Relaxed structures: Fm-3m Cu(100) on Pmn21 Cu2MgSiS4(010)

15 cells of Cu(100) on 2 of Cu2MgSiS4(010), with [011] along [100]; the film is strained by −0.9% and −2.5% in the plane and +2.1% along its normal. The learned potential PET-MAD placed the film on the substrate, for up to three pairs of terminations. DFT then relaxed up to 6 Å on each side of the interface, with the rest of the substrate held and the rest of the film rigid, and the same atoms of each slab alone.

The interface (Cu129Mg12S48Si12), relaxed in r2SCAN+rVV10:
201
Lattice="0 7.5068 0 -12.3078 0 0 0 0 43.2" pbc="T T F"
S -11.566 1.722 6.598
S -5.412 1.722 6.598
S -11.565 5.784 6.601
S -5.412 5.784 6.601
Cu -9.486 1.859 7.317
Cu -3.332 1.859 7.317
Cu -9.486 5.642 7.322
Cu -3.332 5.642 7.322
S -8.265 7.505 7.507
S -2.111 7.505 7.507
Si -12.256 0 7.635
Si -6.102 0 7.635
Mg -12.175 3.753 7.831
Mg -6.021 3.753 7.831
S -8.511 3.752 7.983
S -2.358 3.752 7.983
S -11.631 0.004 9.711
S -5.477 0.004 9.711
Mg -9.168 0.002 9.81
Mg -3.014 0.002 9.81
Si -9.186 3.755 10.022
Si -3.032 3.755 10.022
S -11.319 3.755 10.125
S -5.166 3.755 10.125
Cu -12.298 1.832 10.889
Cu -6.144 1.832 10.889
Cu -12.299 5.68 10.887
Cu -6.145 5.68 10.887
S -8.417 2.024 11.016
S -2.263 2.024 11.016
S -8.418 5.487 11.015
S -2.264 5.487 11.015
S -11.506 1.72 13.06
S -5.353 1.72 13.06
S -11.506 5.787 13.06
S -5.353 5.787 13.06
Cu -9.239 1.895 13.163
Cu -3.085 1.895 13.163
Cu -9.239 5.612 13.163
Cu -3.085 5.612 13.163
S -8.243 0 13.977
S -2.09 0 13.977
Si -12.261 0 14.084
Si -6.107 0 14.084
Mg -12.248 3.753 14.228
Mg -6.094 3.753 14.228
S -8.546 3.753 14.323
S -2.392 3.753 14.323
S -11.623 0 16.123
S -5.469 0 16.123
Mg -9.171 0 16.218
Mg -3.017 0 16.218
Si -9.184 3.753 16.363
Si -3.03 3.753 16.363
S -11.32 3.753 16.469
S -5.167 3.753 16.469
Cu -6.162 1.858 17.284
Cu -0.008 1.858 17.284
Cu -6.162 5.648 17.284
Cu -0.008 5.648 17.284
S -8.43 2.034 17.386
S -2.276 2.034 17.386
S -8.43 5.473 17.386
S -2.276 5.473 17.386
S -11.508 1.737 19.434
S -11.506 5.771 19.434
S -5.365 1.745 19.451
Cu -9.242 1.879 19.534
Cu -3.094 1.859 19.533
Cu -9.239 5.622 19.537
Cu -3.093 5.649 19.533
S -5.365 5.763 19.451
Si -12.257 0 20.43
Si -6.103 0 20.431
S -2.09 0 20.399
S -8.242 7.505 20.373
S -8.471 3.749 20.618
Mg -0.015 3.755 20.608
S -2.47 3.754 20.665
Mg -5.985 3.754 20.794
S -11.519 0.011 22.439
S -5.389 0.002 22.462
Si -9.182 3.748 22.609
Mg -9.106 7.498 22.634
Si -2.991 3.761 22.747
Mg -2.943 7.501 22.706
S -11.301 3.766 22.829
S -5.101 3.767 23.094
S -8.476 2.071 23.748
S -2.059 2.065 23.679
S -8.456 5.419 23.741
S -2.041 5.439 23.684
Cu -11.886 1.698 23.906
Cu -11.797 5.85 23.945
Cu -6.202 6.084 24.045
Cu -6.233 1.369 24.064
Cu -0.111 0 25.837
Cu -10.041 2.428 25.767
Cu -10.034 5.035 25.778
Cu -5.046 7.489 25.842
Cu -7.527 2.479 25.876
Cu -5.056 2.493 25.896
Cu -2.607 2.462 25.875
Cu -7.523 4.999 25.873
Cu -5.053 4.979 25.898
Cu -2.605 5.021 25.875
Cu -10.021 7.483 25.856
Cu -7.486 7.489 25.891
Cu -0.156 2.515 26.026
Cu -0.155 4.978 26.02
Cu -2.596 7.494 25.963
Cu -8.771 3.737 27.628
Cu -11.203 1.239 27.683
Cu -8.764 1.22 27.66
Cu -6.293 1.247 27.675
Cu -3.84 1.239 27.685
Cu -1.371 1.224 27.716
Cu -11.176 3.741 27.678
Cu -6.313 3.738 27.658
Cu -3.829 3.739 27.659
Cu -1.401 3.745 27.724
Cu -11.204 6.244 27.684
Cu -6.291 6.229 27.676
Cu -3.839 6.239 27.686
Cu -8.762 6.253 27.663
Cu -1.369 6.261 27.715
Cu -9.978 2.489 29.495
Cu -7.531 2.489 29.487
Cu -5.068 2.5 29.496
Cu -2.61 2.484 29.511
Cu -0.136 2.496 29.501
Cu -9.978 4.99 29.495
Cu -7.53 4.988 29.488
Cu -5.067 4.978 29.496
Cu -2.61 4.997 29.512
Cu -0.135 4.987 29.502
Cu -9.984 7.493 29.501
Cu -7.52 7.492 29.491
Cu -5.069 7.493 29.482
Cu -2.61 7.494 29.521
Cu -0.131 7.495 29.499
Cu -11.218 1.238 31.309
Cu -8.756 1.238 31.309
Cu -6.295 1.238 31.309
Cu -3.833 1.238 31.309
Cu -1.371 1.238 31.309
Cu -11.218 3.74 31.309
Cu -8.756 3.74 31.309
Cu -6.295 3.74 31.309
Cu -3.833 3.74 31.309
Cu -1.371 3.74 31.309
Cu -11.218 6.242 31.309
Cu -8.756 6.242 31.309
Cu -6.295 6.242 31.309
Cu -3.833 6.242 31.309
Cu -1.371 6.242 31.309
Cu -9.986 2.49 33.104
Cu -7.525 2.49 33.104
Cu -5.063 2.49 33.104
Cu -2.602 2.49 33.104
Cu -0.14 2.49 33.104
Cu -9.986 4.992 33.104
Cu -7.525 4.992 33.104
Cu -5.063 4.992 33.104
Cu -2.602 4.992 33.104
Cu -0.14 4.992 33.104
Cu -9.986 7.494 33.104
Cu -7.525 7.494 33.104
Cu -5.063 7.494 33.104
Cu -2.602 7.494 33.104
Cu -0.14 7.494 33.104
Cu -11.218 1.236 34.916
Cu -8.757 1.236 34.916
Cu -6.295 1.236 34.916
Cu -3.834 1.236 34.916
Cu -1.372 1.236 34.916
Cu -11.218 3.738 34.916
Cu -8.757 3.738 34.916
Cu -6.295 3.738 34.916
Cu -3.834 3.738 34.916
Cu -1.372 3.738 34.916
Cu -11.218 6.241 34.916
Cu -8.757 6.241 34.916
Cu -6.295 6.241 34.916
Cu -3.834 6.241 34.916
Cu -1.372 6.241 34.916
Cu -9.986 2.487 36.674
Cu -7.525 2.487 36.674
Cu -5.063 2.487 36.674
Cu -2.602 2.487 36.674
Cu -0.14 2.487 36.674
Cu -9.986 4.99 36.674
Cu -7.525 4.99 36.674
Cu -5.063 4.99 36.674
Cu -2.602 4.99 36.674
Cu -0.14 4.99 36.674
Cu -9.986 7.492 36.674
Cu -7.525 7.492 36.674
Cu -5.063 7.492 36.674
Cu -2.602 7.492 36.674
Cu -0.14 7.492 36.674

The strained slab of Fm-3m Cu(100) alone (Cu105), relaxed in r2SCAN+rVV10:
105
Lattice="0 7.5068 0 -12.3078 0 0 0 0 24" pbc="T T F"
Cu -9.975 2.489 6.637
Cu -7.513 2.489 6.637
Cu -5.051 2.489 6.637
Cu -2.59 2.489 6.637
Cu -0.128 2.489 6.637
Cu -9.975 4.991 6.637
Cu -7.513 4.991 6.637
Cu -5.051 4.991 6.637
Cu -2.59 4.991 6.637
Cu -0.128 4.991 6.637
Cu -9.975 7.493 6.637
Cu -7.513 7.493 6.637
Cu -5.051 7.493 6.637
Cu -2.59 7.493 6.637
Cu -0.128 7.493 6.637
Cu -11.206 1.238 8.395
Cu -8.745 1.238 8.395
Cu -6.283 1.238 8.395
Cu -3.822 1.238 8.395
Cu -1.36 1.238 8.395
Cu -11.206 3.74 8.395
Cu -8.745 3.74 8.395
Cu -6.283 3.74 8.395
Cu -3.822 3.74 8.395
Cu -1.36 3.74 8.395
Cu -11.206 6.242 8.395
Cu -8.745 6.242 8.395
Cu -6.283 6.242 8.395
Cu -3.822 6.242 8.395
Cu -1.36 6.242 8.395
Cu -9.976 2.489 10.204
Cu -7.514 2.489 10.204
Cu -5.053 2.489 10.204
Cu -2.591 2.489 10.204
Cu -0.13 2.489 10.204
Cu -9.976 4.992 10.204
Cu -7.514 4.992 10.204
Cu -5.053 4.992 10.204
Cu -2.591 4.992 10.204
Cu -0.13 4.992 10.204
Cu -9.976 7.494 10.204
Cu -7.514 7.494 10.204
Cu -5.053 7.494 10.204
Cu -2.591 7.494 10.204
Cu -0.13 7.494 10.204
Cu -11.206 1.238 11.998
Cu -8.744 1.238 11.998
Cu -6.283 1.238 11.998
Cu -3.821 1.238 11.998
Cu -1.36 1.238 11.998
Cu -11.206 3.74 11.998
Cu -8.744 3.74 11.998
Cu -6.283 3.74 11.998
Cu -3.821 3.74 11.998
Cu -1.36 3.74 11.998
Cu -11.206 6.243 11.998
Cu -8.744 6.243 11.998
Cu -6.283 6.243 11.998
Cu -3.821 6.243 11.998
Cu -1.36 6.243 11.998
Cu -9.974 2.49 13.793
Cu -7.513 2.49 13.793
Cu -5.051 2.49 13.793
Cu -2.59 2.49 13.793
Cu -0.128 2.49 13.793
Cu -9.974 4.992 13.793
Cu -7.513 4.992 13.793
Cu -5.051 4.992 13.793
Cu -2.59 4.992 13.793
Cu -0.128 4.992 13.793
Cu -9.974 7.495 13.793
Cu -7.513 7.495 13.793
Cu -5.051 7.495 13.793
Cu -2.59 7.495 13.793
Cu -0.128 7.495 13.793
Cu -11.206 1.236 15.605
Cu -8.745 1.236 15.605
Cu -6.283 1.236 15.605
Cu -3.822 1.236 15.605
Cu -1.36 1.236 15.605
Cu -11.206 3.739 15.605
Cu -8.745 3.739 15.605
Cu -6.283 3.739 15.605
Cu -3.822 3.739 15.605
Cu -1.36 3.739 15.605
Cu -11.206 6.241 15.605
Cu -8.745 6.241 15.605
Cu -6.283 6.241 15.605
Cu -3.822 6.241 15.605
Cu -1.36 6.241 15.605
Cu -9.975 2.488 17.363
Cu -7.513 2.488 17.363
Cu -5.051 2.488 17.363
Cu -2.59 2.488 17.363
Cu -0.128 2.488 17.363
Cu -9.975 4.99 17.363
Cu -7.513 4.99 17.363
Cu -5.051 4.99 17.363
Cu -2.59 4.99 17.363
Cu -0.128 4.99 17.363
Cu -9.975 7.492 17.363
Cu -7.513 7.492 17.363
Cu -5.051 7.492 17.363
Cu -2.59 7.492 17.363
Cu -0.128 7.492 17.363
